Relaxed surfaces of CoIrSi (Pnma)

Miller indices refer to the conventional cell with roughly a = 5.1 Å, b = 3.9 Å, c = 7.3 Å. A slab's termination, or an adsorbate's site, needn't be the most stable one. Unless it was free, the lattice is the bulk crystal's, which may come from another functional.

A (210) slab (16 Co, 16 Ir and 16 Si atoms, net moment 25.4 μB), relaxed in r2SCAN:
48
Lattice="7.4307 0 0 0 9.2908 0 0 0 21.484" pbc="T T F"
Co 1.575 0.198 7.295
Si 0.88 2.513 7.321
Co 2.141 4.844 7.295
Si 2.836 7.159 7.321
Ir 3.23 2.299 7.458
Ir 0.485 6.945 7.458
Si 4.573 4.238 7.789
Ir 6.961 4.395 7.807
Si 6.573 8.883 7.789
Ir 4.185 9.04 7.807
Co 5.793 1.909 7.912
Co 5.353 6.554 7.912
Co 1.684 3.489 9.304
Co 2.031 8.134 9.304
Si 2.9 1.049 9.427
Ir 0.411 1.056 9.428
Si 0.815 5.695 9.427
Ir 3.304 5.701 9.428
Si 6.698 3.09 9.914
Si 4.448 7.735 9.914
Ir 4.232 3.054 9.952
Ir 6.914 7.7 9.952
Co 5.363 0.659 10.11
Co 5.783 5.305 10.11
Co 2.067 2.095 11.374
Co 1.648 6.74 11.374
Ir 0.517 4.345 11.532
Ir 3.198 8.991 11.532
Si 2.982 4.309 11.57
Si 0.733 8.955 11.57
Si 4.53 1.704 12.057
Ir 7.019 1.698 12.056
Ir 4.127 6.344 12.056
Si 6.616 6.35 12.057
Co 5.4 3.911 12.18
Co 5.746 8.556 12.18
Co 1.638 0.845 13.572
Co 2.078 5.49 13.572
Ir 3.245 3.005 13.677
Si 0.858 3.161 13.695
Ir 0.47 7.65 13.677
Si 2.858 7.807 13.695
Ir 4.201 0.455 14.026
Ir 6.945 5.1 14.026
Si 6.551 0.241 14.163
Co 5.856 2.556 14.189
Si 4.595 4.886 14.163
Co 5.29 7.201 14.189

A (210) slab with H2O added as an adsorbate (16 Co, 2 H, 16 Ir, 1 O and 16 Si atoms, net moment 25.1 μB), relaxed in r2SCAN with the first 24 atoms held:
51
Lattice="7.4307 0 0 0 9.2908 0 0 0 21.484" pbc="T T F"
Co 1.575 0.198 6.045
Co 2.141 4.844 6.045
Si 0.88 2.513 6.071
Si 2.836 7.159 6.071
Ir 3.23 2.299 6.208
Ir 0.485 6.945 6.208
Si 4.573 4.238 6.539
Si 6.573 8.883 6.539
Ir 6.961 4.395 6.557
Ir 4.185 9.04 6.557
Co 5.793 1.909 6.662
Co 5.353 6.554 6.662
Co 1.684 3.489 8.054
Co 2.031 8.134 8.054
Si 2.9 1.049 8.177
Ir 0.411 1.056 8.178
Si 0.815 5.695 8.177
Ir 3.304 5.701 8.178
Ir 4.232 3.054 8.702
Si 6.698 3.09 8.664
Si 4.448 7.735 8.664
Ir 6.914 7.7 8.702
Co 5.363 0.659 8.86
Co 5.783 5.305 8.86
Co 2.059 2.089 10.125
Co 1.653 6.738 10.118
Ir 0.516 4.339 10.274
Si 2.974 4.326 10.303
Si 0.731 8.954 10.325
Ir 3.202 8.991 10.278
Si 4.524 1.715 10.794
Ir 7.007 1.7 10.803
Ir 4.136 6.355 10.828
Si 6.619 6.354 10.813
Co 5.392 3.917 10.922
Co 5.746 8.539 10.945
Co 1.653 0.835 12.308
Co 2.076 5.49 12.328
Ir 3.224 3.019 12.412
Si 0.84 3.142 12.437
Ir 0.467 7.641 12.442
Si 2.849 7.846 12.447
Ir 4.224 0.482 12.762
Ir 6.961 5.091 12.773
Si 6.589 0.276 12.873
Co 5.839 2.58 12.938
Si 4.619 4.847 12.921
Co 5.192 7.152 13.028
O 5.257 7.342 15.137
H 6.175 7.114 15.334
H 5.181 8.293 15.298

A (210) slab with NH3 added as an adsorbate (16 Co, 3 H, 16 Ir, 1 N and 16 Si atoms, net moment 24.8 μB), relaxed in r2SCAN with the first 24 atoms held:
52
Lattice="7.4307 0 0 0 9.2908 0 0 0 21.484" pbc="T T F"
Co 1.575 0.198 6.045
Co 2.141 4.844 6.045
Si 0.88 2.513 6.071
Si 2.836 7.159 6.071
Ir 3.23 2.299 6.208
Ir 0.485 6.945 6.208
Si 4.573 4.238 6.539
Si 6.573 8.883 6.539
Ir 6.961 4.395 6.557
Ir 4.185 9.04 6.557
Co 5.793 1.909 6.662
Co 5.353 6.554 6.662
Co 1.684 3.489 8.054
Co 2.031 8.134 8.054
Si 2.9 1.049 8.177
Ir 0.411 1.056 8.178
Si 0.815 5.695 8.177
Ir 3.304 5.701 8.178
Ir 4.232 3.054 8.702
Si 6.698 3.09 8.664
Si 4.448 7.735 8.664
Ir 6.914 7.7 8.702
Co 5.363 0.659 8.86
Co 5.783 5.305 8.86
Co 2.063 2.096 10.126
Co 1.656 6.734 10.123
Ir 0.513 4.336 10.258
Si 2.975 4.328 10.324
Si 0.728 8.954 10.329
Ir 3.202 8.988 10.278
Si 4.507 1.713 10.771
Ir 7.007 1.702 10.821
Si 6.628 6.348 10.803
Ir 4.152 6.359 10.819
Co 5.396 3.917 10.926
Co 5.753 8.539 10.947
Co 1.661 0.829 12.306
Ir 3.247 3.006 12.426
Si 0.876 3.16 12.426
Co 2.16 5.528 12.37
Ir 0.459 7.625 12.446
Si 2.847 7.851 12.45
Ir 4.25 0.486 12.754
Ir 6.97 5.082 12.768
Si 6.611 0.265 12.878
Si 4.623 4.848 12.923
Co 5.856 2.576 12.964
Co 5.136 7.125 13.082
N 5.109 7.341 15.125
H 4.953 8.311 15.377
H 6.021 7.063 15.472
H 4.409 6.776 15.593
